Relaxed structures from a DFT study of the aqueous cleavage of the Hf-O bond of Hf(OH)3-OAl(OH)2(H2O) (a cluster model of doped or mixed HfO2) by HCl; 3 further explicit waters, its parts already together

They can include metastable forms and fragments. Learned potentials proposed many of the starting structures.

The reactants' complex (1 Al, 1 Cl, 14 H, 1 Hf and 10 O atoms, singlet), relaxed in B3LYP-D4 in a continuum of water:
27
pbc="F F F"
O -0.559 -1.442 -2.618
Al -1.393 -0.072 -1.858
O -1.935 1.189 -2.926
O -2.677 -0.578 -0.753
O -0.129 0.462 -0.687
Hf 0.898 -0.659 0.892
O -1.223 -1.39 1.234
O 2.519 0.44 0.559
O 1.068 -2.117 -0.753
Cl 1.594 3.022 -1.161
O 0.711 3.309 1.803
O 1.602 -1.986 2.137
O 0.216 0.83 2.354
H -1.06 -2.098 -3.121
H -1.363 1.45 -3.66
H -3.392 -1.139 -1.082
H 0.445 -1.979 -1.556
H -1.902 -1.147 0.517
H 2.473 1.261 0.028
H 1.095 -3.063 -0.541
H 0.347 1.304 -0.9
H 1.021 3.303 0.862
H 1.461 3.649 2.316
H -1.328 -2.335 1.425
H 1.792 -2.794 2.624
H -0.689 0.767 2.698
H 0.409 1.813 2.169

The products' complex (1 Al, 1 Cl, 14 H, 1 Hf and 10 O atoms, singlet), relaxed in B3LYP-D4 in a continuum of water:
27
pbc="F F F"
O 3.564 -0.726 -1.819
Al 2.021 -0.513 -1.029
O 1.525 1.198 -0.886
O 2.091 -1.273 0.575
O 0.609 -1.245 -1.806
Hf -1.85 -0.024 1.391
O -0.075 1.342 1.177
O -3.151 -1.512 1.492
O -1.506 -0.133 -0.797
Cl -3.445 1.789 0.75
O -0.743 2.083 -2.103
O -1.8 0.45 3.315
O -0.254 -1.54 1.513
H 3.703 -0.3 -2.676
H 2.228 1.86 -0.836
H 2.743 -0.96 1.217
H -0.726 -0.678 -1.152
H 0.567 1.325 0.395
H -3.387 -2.258 0.925
H -1.424 0.721 -1.304
H 0.593 -2.208 -1.896
H 0.159 1.826 -1.784
H -0.718 1.972 -3.066
H 0.433 1.572 1.97
H -1.373 1.133 3.847
H 0.714 -1.426 1.167
H -0.496 -2.474 1.422

An intermediate (1 Al, 1 Cl, 14 H, 1 Hf and 10 O atoms, singlet), relaxed in B3LYP-D4 in a continuum of water:
27
pbc="F F F"
O -0.838 3.137 -1.551
Al -0.357 1.505 -1.166
O -1.099 0.377 -2.286
O 1.405 1.298 -1.016
O -0.955 1.007 0.471
Hf -0.285 -0.324 2.072
O 0.141 -1.716 0.388
O 1.73 0.52 1.451
O -0.643 1.108 3.393
Cl 1.119 -1.752 3.576
O -1.869 -1.972 -1.311
O -2.003 -1.288 2.298
O 2.194 -1.28 -1.264
H -0.416 3.864 -1.073
H -0.894 0.443 -3.228
H 1.741 0.883 0.509
H 1.978 1.988 -1.38
H -0.63 -1.903 -0.226
H 2.531 -0.018 1.555
H -0.359 2.013 3.571
H -1.699 1.545 0.786
H -1.748 -2.67 -1.972
H -1.628 -1.119 -1.773
H 0.938 -1.605 -0.202
H -2.347 -2.074 1.854
H 2.015 -1.653 -2.14
H 1.978 -0.316 -1.337
